Relaxed point defects in Hf2CuGa3 (Cm)

Each is one defect in a periodic cell, named by the atoms that it adds and removes. Nearby atoms may have rearranged, and its site needn't be the most stable one. Unless it was free, the lattice is the bulk crystal's, which may come from another functional.

One Hf vacancy (Cu8Ga24Hf15), relaxed in r2SCAN:
47
Lattice="9.8487 0 -0.0011 1.3672 0 9.7908 4.2407 -8.1434 -4.8959" pbc="T T T"
Ga 4.179 -6.201 -2.687
Hf 7.559 -6.133 -1.975
Ga 10.494 -6.13 -2.029
Ga 5.499 -4.105 -2.032
Hf 2.608 -4.01 -1.98
Ga 12.007 -6.137 -0.043
Ga 7.019 -4.071 0.013
Hf 9.859 -4.064 0.02
Hf 4.916 -2.049 -0.006
Hf 9.844 0 0.023
Hf 4.98 -6.041 0.061
Ga 2.078 -2.024 0.086
Ga 7.011 0 0.087
Cu 7.854 -6.115 0.927
Cu 2.904 -4.07 0.937
Cu 7.866 -2.057 0.862
Cu 2.944 0 0.958
Ga 10.016 -6.113 2.013
Ga 5.117 0 1.996
Ga 5.054 -4.05 2.062
Ga 9.787 -1.942 2.208
Ga 6.184 -6.116 2.932
Hf 13.138 -6.133 2.894
Hf 8.216 -4.134 2.915
Ga 11.107 -4.038 2.863
Hf 3.318 -2.011 2.921
Ga 6.253 -2.013 2.866
Ga 1.264 0 2.882
Hf 10.524 -6.094 4.889
Hf 5.618 -4.079 4.916
Ga 12.627 -4.073 4.908
Ga 7.766 -2.006 4.853
Ga 2.775 0 4.936
Hf 5.637 0 4.896
Ga 7.685 -6.119 4.981
Hf 10.588 -2.103 4.956
Cu 13.474 -6.087 5.757
Cu 8.512 -4.073 5.831
Cu 3.613 -2.029 5.823
Cu 8.525 0 5.841
Ga 5.775 -2.031 6.909
Ga 10.681 0 6.925
Ga 10.662 -4.094 6.957
Hf 8.897 -2.01 7.79
Ga 11.792 -2.027 7.827
Hf 3.989 0 7.826
Ga 6.864 0 7.836

One Cu vacancy (Cu7Ga24Hf16), relaxed in r2SCAN:
47
Lattice="9.8487 0 -0.0011 1.3672 0 9.7908 4.2407 -8.1434 -4.8959" pbc="T T T"
Ga 4.438 -6.12 -2.891
Ga 10.422 -6.16 -2.005
Hf 2.629 -4.079 -1.962
Ga 5.508 -4.063 -1.978
Hf 7.545 -6.083 -1.948
Hf 4.899 -6.094 0.012
Hf 9.844 -4.078 -0.015
Hf 4.937 -2.058 -0.004
Ga 11.933 -6.092 0.061
Ga 7.021 -4.068 0.07
Ga 2.166 -1.835 0.132
Ga 6.989 0 0.09
Cu 2.89 -4.012 0.925
Cu 7.837 -6.113 0.954
Cu 7.862 -2.028 0.957
Ga 4.835 0 1.921
Ga 10.004 -6.112 2.005
Ga 5.071 -4.07 2.022
Ga 10.046 -2.023 2.004
Hf 13.165 -6.105 2.936
Hf 8.237 -4.065 2.933
Ga 11.115 -4.08 2.917
Hf 3.304 -2.061 2.948
Ga 6.181 -1.983 2.891
Ga 6.218 -6.089 2.953
Ga 1.255 0 2.958
Hf 8.242 0 2.952
Hf 10.544 -6.085 4.891
Hf 5.603 -4.066 4.881
Hf 10.507 -2.049 4.907
Ga 2.763 0 4.948
Hf 5.589 0 4.871
Ga 7.774 -6.309 5.027
Ga 12.629 -4.075 4.965
Ga 7.692 -2.051 4.957
Cu 8.498 -4.131 5.82
Cu 3.596 -2.03 5.85
Cu 13.47 -6.116 5.852
Cu 8.518 0 5.854
Ga 10.679 -4.074 6.917
Ga 5.763 -2.031 6.901
Ga 10.696 0 6.93
Ga 11.826 -2.054 7.848
Hf 8.924 -2.038 7.832
Hf 3.987 0 7.822
Ga 6.871 0 7.829
Hf 11.185 0 9.774

One Ga vacancy (Cu8Ga23Hf16), relaxed in r2SCAN:
47
Lattice="9.8487 0 -0.0011 1.3672 0 9.7908 4.2407 -8.1434 -4.8959" pbc="T T T"
Ga 4.481 -6.165 -2.849
Ga 10.411 -6.15 -2
Hf 2.627 -4.073 -1.969
Ga 5.489 -4.051 -1.978
Hf 7.522 -6.066 -1.945
Hf 4.916 -6.081 0.014
Hf 9.841 -4.06 0.007
Hf 4.935 -2.056 0.009
Hf 9.812 0 0.006
Ga 11.938 -6.093 0.054
Ga 7.021 -4.063 0.072
Ga 2.163 -1.822 0.146
Ga 6.99 0 0.095
Cu 7.822 -6.127 0.947
Cu 2.882 -4.013 0.922
Cu 7.88 -2.031 0.969
Ga 4.83 0 1.941
Ga 9.995 -6.12 2.002
Ga 5.059 -4.072 2.035
Ga 10.089 -1.978 2.046
Hf 13.159 -6.111 2.935
Hf 8.235 -4.07 2.926
Ga 11.097 -4.092 2.917
Ga 6.17 -1.993 2.896
Hf 8.218 0 2.923
Ga 6.212 -6.089 2.964
Hf 3.281 -2.077 2.951
Cu 1.197 0 2.99
Hf 10.543 -6.087 4.904
Hf 5.6 -4.083 4.903
Ga 7.697 -2.05 4.95
Hf 10.524 -2.062 4.909
Ga 2.731 0 4.852
Hf 5.587 0 4.877
Ga 7.771 -6.322 5.041
Ga 12.629 -4.081 4.967
Cu 8.49 -4.13 5.817
Cu 3.581 -2.017 5.843
Cu 8.541 0 5.83
Cu 13.488 -6.112 5.864
Ga 10.667 -4.072 6.93
Ga 5.755 -2.023 6.898
Ga 10.71 0 6.921
Hf 8.919 -2.032 7.831
Hf 3.964 0 7.786
Ga 6.868 0 7.83
Ga 11.82 -2.055 7.859
